Relaxed surfaces of CaSiB2O6 (R-3)

Miller indices refer to the conventional cell with roughly a = 4.6 Å, c = 15.3 Å. A slab's termination, or an adsorbate's site, needn't be the most stable one. Unless it was free, the lattice is the bulk crystal's, which may come from another functional.

A (10-14) slab (8 B, 4 Ca, 24 O and 4 Si atoms), relaxed in r2SCAN:
40
Lattice="4.6164 0 0 0 7.3809 0 0 0 25.4355" pbc="T T F"
O 4.365 5.31 7.793
O 1.039 1.759 8.038
B 0.084 6.473 8.321
O 1.472 6.785 8.445
O 3.334 2.27 8.51
Ca 2.28 4.521 8.468
Si 2.321 0.87 8.784
B 0.081 2.412 8.757
O 3.795 7.323 9.004
O 0.514 3.321 9.697
O 1.903 1.022 10.425
O 3.201 4.611 10.741
B 2.335 2.063 11.244
Si 0.015 3.694 11.334
O 0.964 5.201 11.295
Ca 4.542 7.323 11.292
O 3.684 2.183 11.409
B 2.315 5.308 11.527
O 1.448 2.792 11.973
O 2.776 6.258 12.404
O 4.149 4.01 13.031
O 0.861 0.095 13.463
B 4.61 4.961 13.908
O 3.241 0.704 14.027
Ca 2.383 2.946 14.143
O 1.345 5.067 14.141
Si 2.293 6.574 14.101
B 4.59 0.825 14.191
O 3.723 5.658 14.695
O 0.405 1.865 15.011
O 1.794 6.947 15.739
O 3.129 2.945 16.432
B 2.227 0.476 16.678
Si 4.604 2.017 16.652
O 3.591 0.617 16.925
O 0.836 3.483 16.991
Ca 0.028 5.747 16.967
B 2.224 3.796 17.114
O 1.269 1.128 17.397
O 2.559 4.958 17.643

A (11-26) slab (12 B, 6 Ca, 36 O and 6 Si atoms), relaxed in r2SCAN with the first 26 atoms held:
60
Lattice="7.3809 0 0 -2.8873 7.4563 0 0 0 26.2994" pbc="T T F"
O -0.706 2.278 10.934
B 2.444 0.947 11.24
O 4.367 7.451 11.249
B 6.543 1.105 11.635
O 1.733 2.056 11.627
O -0.575 7.229 11.941
O 0.535 4.232 11.994
Si -2.084 6.338 12.294
Ca 1.606 6.338 12.294
O 5.565 0.988 12.594
O 3.788 5.448 12.646
O 4.367 3.164 12.961
B -0.443 4.116 12.952
B 3.655 4.274 13.347
O -1.154 5.225 13.339
O -0.575 2.942 13.653
O -2.353 7.401 13.706
Ca 1.606 2.051 14.006
Si 5.297 2.051 14.006
O 2.678 4.158 14.306
O 3.788 1.16 14.358
O 1.48 6.333 14.673
B 4.051 7.285 14.664
O 6.226 0.938 15.051
B 0.768 7.443 15.06
O 3.918 6.111 15.365
O 2.744 1.142 7.758
O 2.3 3.464 7.808
B 1.964 2.201 8.209
O 2.034 7.154 8.655
O 3.957 4.88 8.794
Si 3.442 0.155 8.858
B 2.788 4.243 8.852
Ca 4.242 7.076 8.923
O 1.007 1.958 9.156
O -0.653 6.515 9.156
O -0.168 4.22 9.535
B -0.81 5.335 9.885
O 2.249 4.023 10.14
O 3.459 1.06 10.299
Si 0.776 3.141 10.508
Ca 4.556 3.345 10.594
O -1.75 5.332 10.899
O 4.962 3.058 15.4
Ca -1.343 5.044 15.706
Si 2.436 5.248 15.792
O -0.247 7.329 16.001
O 0.963 4.366 16.16
B 4.023 3.054 16.414
O 3.381 4.169 16.764
O 3.866 1.875 17.144
O 2.205 6.431 17.143
Si 2.658 0.778 17.441
Ca 6.351 1.313 17.377
B 0.425 4.146 17.447
O -0.744 3.509 17.505
O 1.178 1.235 17.645
B 1.249 6.189 18.09
O 0.913 4.925 18.491
O 0.468 7.247 18.542

A (01-18) slab (24 B, 12 Ca, 72 O and 12 Si atoms), relaxed in r2SCAN:
120
Lattice="9.2328 0 0 0 11.8204 0 0 0 24.9733" pbc="T T F"
O 7.251 7.668 6.671
O 7.146 5.232 7.184
B 7.14 6.644 7.495
O 6.535 2.595 7.602
O 1.965 2.716 7.694
O 2.651 5.458 7.657
B 2.532 6.873 7.903
O 3.684 7.593 8.014
O 1.327 7.458 8.127
B 6.949 1.408 8.246
Si 6.743 4.068 8.208
B 2.354 1.477 8.281
Ca 7.155 9.215 8.252
O 8.284 1.239 8.394
O 3.68 1.268 8.411
Si 2.168 4.141 8.409
Ca 2.457 9.495 8.383
O 1.441 0.547 8.692
O 6.048 0.49 8.696
O 7.035 6.896 8.869
O 5.319 4.488 8.972
O 0.725 4.545 9.113
O 8.8 10.776 9.415
O 7.769 3.835 9.517
O 4.159 10.782 9.451
B 4.544 3.513 9.58
B 9.118 3.534 9.564
Si 0.016 0.692 9.691
Si 4.648 0.685 9.701
O 3.189 3.815 9.688
Ca 9.182 6.709 9.805
Ca 4.883 6.758 9.787
O 0.419 2.444 10.144
O 5.104 2.429 10.145
O 5.942 9.395 10.238
B 0.001 9.736 10.189
B 4.608 9.712 10.177
O 1.337 9.498 10.328
O 3.703 8.769 10.606
O 8.33 8.766 10.575
O 3.263 0.872 10.888
O 7.869 0.865 10.874
O 1 0.221 11.184
O 5.613 0.188 11.164
B 6.955 11.737 11.235
O 1.831 7.249 11.26
B 2.346 11.748 11.275
O 6.459 7.275 11.422
Ca 2.236 2.841 11.705
Ca 6.88 2.869 11.68
Si 2.306 8.927 11.703
Si 6.901 8.937 11.699
O 8.27 5.779 11.82
O 3.676 5.86 11.82
B 2.318 6.085 11.796
B 6.93 6.072 11.845
O 2.766 10.649 12.003
O 7.373 10.632 11.951
O 6.025 5.076 12.134
O 1.445 5.069 12.155
O 0.889 9.155 12.775
O 5.469 9.162 12.754
O 4.148 3.582 12.906
O 8.774 3.599 12.958
B 4.596 8.146 13.113
B 9.217 8.159 13.064
O 3.238 8.371 13.09
O 7.877 8.452 13.089
Si 0.014 5.294 13.21
Si 4.609 5.304 13.206
Ca 0.034 11.362 13.23
Ca 4.678 11.39 13.204
O 0.456 6.956 13.488
B 4.569 2.483 13.635
O 5.084 6.982 13.649
O 1.302 2.223 13.745
O 5.914 2.19 13.725
B 9.192 2.494 13.674
O 3.652 1.539 14.021
O 8.278 1.546 14.035
O 3.211 5.462 14.303
O 7.817 5.465 14.335
O 5.578 4.733 14.582
B 2.307 4.519 14.732
B 6.913 4.495 14.72
O 0.972 4.836 14.671
O 1.81 11.802 14.765
O 6.496 11.787 14.765
Ca 2.031 7.473 15.123
Ca 6.965 7.522 15.105
Si 2.267 1.726 15.209
Si 6.899 1.718 15.218
O 3.725 10.416 15.222
B 2.37 10.718 15.329
B 7.029 10.697 15.345
O 8.378 10.396 15.392
O 2.755 3.449 15.459
O 7.347 3.455 15.495
O 6.19 9.686 15.797
O 1.595 9.743 15.938
O 9.112 7.335 16.04
O 0.866 1.92 16.213
O 5.473 1.863 16.218
O 3.234 1.142 16.498
O 7.863 1.172 16.516
Ca 4.457 4.736 16.527
Si 4.746 10.09 16.5
B 4.561 0.934 16.629
B 9.198 1.003 16.663
Ca 8.992 5.016 16.658
Si 0.171 10.163 16.702
O 5.588 6.773 16.782
O 3.231 6.638 16.895
B 4.382 7.358 17.007
O 4.95 11.515 17.215
O 4.263 8.773 17.253
O 0.379 11.636 17.307
B 9.007 7.587 17.414
O 9.001 8.999 17.726
O 8.896 6.563 18.238
